Relaxed structures: P63mc ZnS(0001)A [4H polytype] on R-3m Sb2Te3(0001)

4 cells of ZnS(0001)A on 3 of Sb2Te3(0001), with [2-1-10] along [10-10]; the film is strained by −2.3% and −2.3% in the plane and +1.6% along its normal. The learned potential PET-MAD placed the film on the substrate, for up to three pairs of terminations. DFT then relaxed up to 6 Å on each side of the interface, with the rest of the substrate held and the rest of the film rigid, and the same atoms of each slab alone.

The strained slab of P63mc ZnS(0001)A [4H polytype] alone (32 S and 32 Zn atoms), relaxed in r2SCAN+rVV10:
64
Lattice="0 7.4168 0 -6.4231 -3.7084 0 0 0 38.4" pbc="T T F"
S -5.367 -2.022 6.845
Zn -4.484 -0.494 8.449
Zn -0.708 1.687 8.449
Zn -4.484 3.867 8.449
Zn -1.084 5.395 8.967
S -2.199 -0.09 9.133
S -5.276 1.686 9.133
S -2.199 3.464 9.133
S -5.366 -2.022 9.946
Zn -2.171 -0.137 11.539
Zn -5.33 1.686 11.539
Zn -2.171 3.51 11.538
Zn -5.365 -2.022 12.154
S -3.224 1.686 12.456
S -0.064 3.628 12.534
S -3.122 5.395 12.534
S -0.064 7.16 12.534
Zn -3.224 1.686 14.837
Zn -0.012 3.54 14.837
Zn -3.224 5.394 14.837
Zn -0.012 7.248 14.837
S -5.365 -2.023 15.672
S -2.153 -0.168 15.672
S -5.365 1.686 15.672
S -2.153 3.54 15.672
Zn -5.367 -2.024 17.987
Zn -2.155 -0.17 17.987
Zn -5.367 1.685 17.987
Zn -2.155 3.539 17.987
S -4.296 -0.169 18.824
S -1.085 1.685 18.824
S -4.296 3.539 18.824
S -1.085 5.393 18.824
Zn -4.297 -0.168 21.146
Zn -1.085 1.686 21.146
Zn -4.297 3.541 21.146
Zn -1.085 5.395 21.146
S -5.367 -2.022 21.981
S -2.155 -0.168 21.981
S -5.367 1.687 21.981
S -2.155 3.541 21.981
Zn -5.365 -2.023 24.295
Zn -2.153 -0.169 24.295
Zn -5.365 1.685 24.295
Zn -2.153 3.54 24.295
S -3.223 1.685 25.133
S -0.012 3.54 25.133
S -3.223 5.394 25.133
S -0.012 7.248 25.133
Zn -3.219 1.702 27.453
Zn -0.034 3.541 27.453
Zn -3.219 5.377 27.453
Zn -0.017 7.249 27.451
S -5.362 -2.007 28.296
S -2.176 -0.169 28.293
S -5.361 1.672 28.295
S -2.157 3.539 28.27
Zn -5.576 -2.373 30.558
Zn -1.749 -0.168 30.555
Zn -5.574 2.039 30.558
Zn -2.158 3.542 30.603
S -1.112 1.725 31.537
S -4.255 3.542 31.536
S -1.11 5.356 31.537

The interface (32 S, 18 Sb, 27 Te and 32 Zn atoms), relaxed in r2SCAN+rVV10:
109
Lattice="0 7.4168 0 -6.4231 -3.7084 0 0 0 67.2" pbc="T T F"
Te -4.277 0 6.581
Te -6.418 3.709 6.581
Te -2.136 3.709 6.581
Sb -4.278 -2.469 8.273
Sb -6.419 1.239 8.273
Sb -2.137 1.239 8.273
Te -6.421 -1.234 10.245
Te -2.139 -1.234 10.245
Te -4.28 2.474 10.245
Sb -4.282 0 12.212
Sb 0 0 12.212
Sb -2.141 3.708 12.212
Te -4.282 -2.472 13.913
Te -2.141 1.236 13.913
Te 0 4.944 13.913
Te -2.141 -1.236 16.942
Te -4.282 2.472 16.942
Te 0 2.472 16.942
Sb -4.282 0 18.643
Sb 0 0 18.643
Sb -2.141 3.708 18.643
Te -4.282 -2.472 20.617
Te -2.141 1.236 20.617
Te 0 4.944 20.617
Sb -2.141 -1.236 22.591
Sb -4.282 2.472 22.591
Sb 0 2.472 22.591
Te -4.282 0 24.292
Te 0 0 24.292
Te -2.141 3.708 24.292
Te -4.282 -2.472 27.321
Te -2.141 1.236 27.321
Te 0 4.944 27.321
Sb -2.141 -1.236 29.022
Sb -4.282 2.472 29.022
Sb 0 2.472 29.022
Te -0.005 0.035 30.753
Te -4.276 -0.061 31.184
Te -2.164 3.651 31.163
Sb -0.014 4.982 32.407
Sb -1.759 0.823 33.891
Sb -4.766 4.553 33.879
Te -0.052 3.068 34.78
Te -3.986 1.779 35.114
Te -2.545 5.473 35.133
S -0.042 7.214 35.484
Zn -0.031 3.572 37.509
Zn -3.334 1.846 37.637
Zn -3.175 5.554 37.662
Zn -0.041 0.004 37.776
S -4.344 -0.063 38.46
S -1.194 1.831 38.476
S -4.305 3.734 38.518
S -1.019 5.461 38.484
Zn -4.334 -0.065 40.783
Zn -1.144 1.811 40.804
Zn -4.319 3.682 40.831
Zn -1.08 5.492 40.8
S -3.28 1.799 41.636
S -0.038 3.637 41.646
S -3.226 5.527 41.639
S -0.05 7.376 41.631
Zn -3.254 1.804 43.953
Zn -0.043 3.659 43.953
Zn -3.254 5.513 43.953
Zn -0.043 7.367 43.953
S -5.395 -1.904 44.791
S -2.184 -0.049 44.791
S -5.395 1.805 44.791
S -2.184 3.659 44.791
Zn -5.396 -1.902 47.113
Zn -2.184 -0.048 47.113
Zn -5.396 1.806 47.113
Zn -2.184 3.66 47.113
S -3.255 1.807 47.947
S -0.043 3.661 47.947
S -3.255 5.515 47.947
S -0.043 7.369 47.947
Zn -3.252 1.805 50.261
Zn -0.04 3.659 50.261
Zn -3.252 5.513 50.261
Zn -0.04 7.368 50.261
S -4.322 -0.049 51.099
S -1.111 1.805 51.099
S -4.322 3.66 51.099
S -1.111 5.514 51.099
Zn -4.322 -0.049 53.421
Zn -1.111 1.805 53.421
Zn -4.322 3.66 53.421
Zn -1.111 5.514 53.421
S -3.252 1.806 54.256
S -0.041 3.66 54.256
S -3.252 5.514 54.256
S -0.041 7.368 54.256
Zn -3.253 1.815 56.571
Zn -0.057 3.661 56.57
Zn -3.253 5.508 56.57
Zn -0.047 7.369 56.581
S -5.402 -1.904 57.417
S -2.184 -0.047 57.419
S -5.402 1.81 57.418
S -2.188 3.662 57.379
Zn -5.2 -1.549 59.687
Zn -2.601 -0.044 59.688
Zn -5.2 1.452 59.687
Zn -2.193 3.664 59.718
S -3.241 1.852 60.663
S -0.099 3.66 60.663
S -3.239 5.477 60.664

The strained slab of P63mc ZnS(0001)A [4H polytype] alone (32 S and 32 Zn atoms), relaxed in r2SCAN+rVV10:
64
Lattice="0 7.4168 0 -6.4231 -3.7084 0 0 0 38.4" pbc="T T F"
S -5.39 -1.888 6.843
Zn -6.334 -3.525 8.306
Zn -3.503 -1.89 8.308
Zn -6.336 -0.253 8.308
S -1.109 5.528 8.805
Zn -3.248 1.817 9.264
S -4.337 -0.064 9.505
S -1.075 1.818 9.505
S -4.336 3.7 9.505
Zn -1.109 5.525 11.287
Zn -4.34 -0.072 11.808
Zn -1.068 1.817 11.808
Zn -4.341 3.706 11.807
S -0.085 3.752 12.496
S -3.157 5.525 12.495
S -0.085 7.298 12.496
S -3.25 1.817 12.557
Zn -3.251 1.815 14.828
Zn -0.039 3.669 14.828
Zn -3.251 5.523 14.828
Zn -0.039 7.377 14.828
S -5.392 -1.894 15.666
S -2.18 -0.04 15.666
S -5.392 1.815 15.666
S -2.18 3.669 15.666
Zn -5.392 -1.892 17.988
Zn -2.18 -0.038 17.988
Zn -5.392 1.816 17.988
Zn -2.18 3.671 17.988
S -3.251 1.817 18.822
S -0.039 3.671 18.822
S -3.251 5.525 18.822
S -0.039 7.379 18.822
Zn -3.248 1.815 21.136
Zn -0.036 3.669 21.136
Zn -3.248 5.524 21.136
Zn -0.036 7.378 21.136
S -4.318 -0.039 21.974
S -1.107 1.815 21.974
S -4.318 3.67 21.974
S -1.107 5.524 21.974
Zn -4.319 -0.039 24.296
Zn -1.107 1.815 24.296
Zn -4.319 3.67 24.296
Zn -1.107 5.524 24.296
S -3.248 1.816 25.131
S -0.037 3.67 25.131
S -3.248 5.524 25.131
S -0.037 7.378 25.131
Zn -3.249 1.825 27.445
Zn -0.053 3.671 27.445
Zn -3.249 5.518 27.445
Zn -0.043 7.379 27.456
S -5.398 -1.894 28.292
S -2.181 -0.037 28.294
S -5.398 1.82 28.293
S -2.184 3.672 28.253
Zn -5.196 -1.539 30.562
Zn -2.597 -0.034 30.562
Zn -5.196 1.462 30.561
Zn -2.189 3.674 30.593
S -3.238 1.862 31.538
S -0.095 3.67 31.538
S -3.235 5.487 31.539
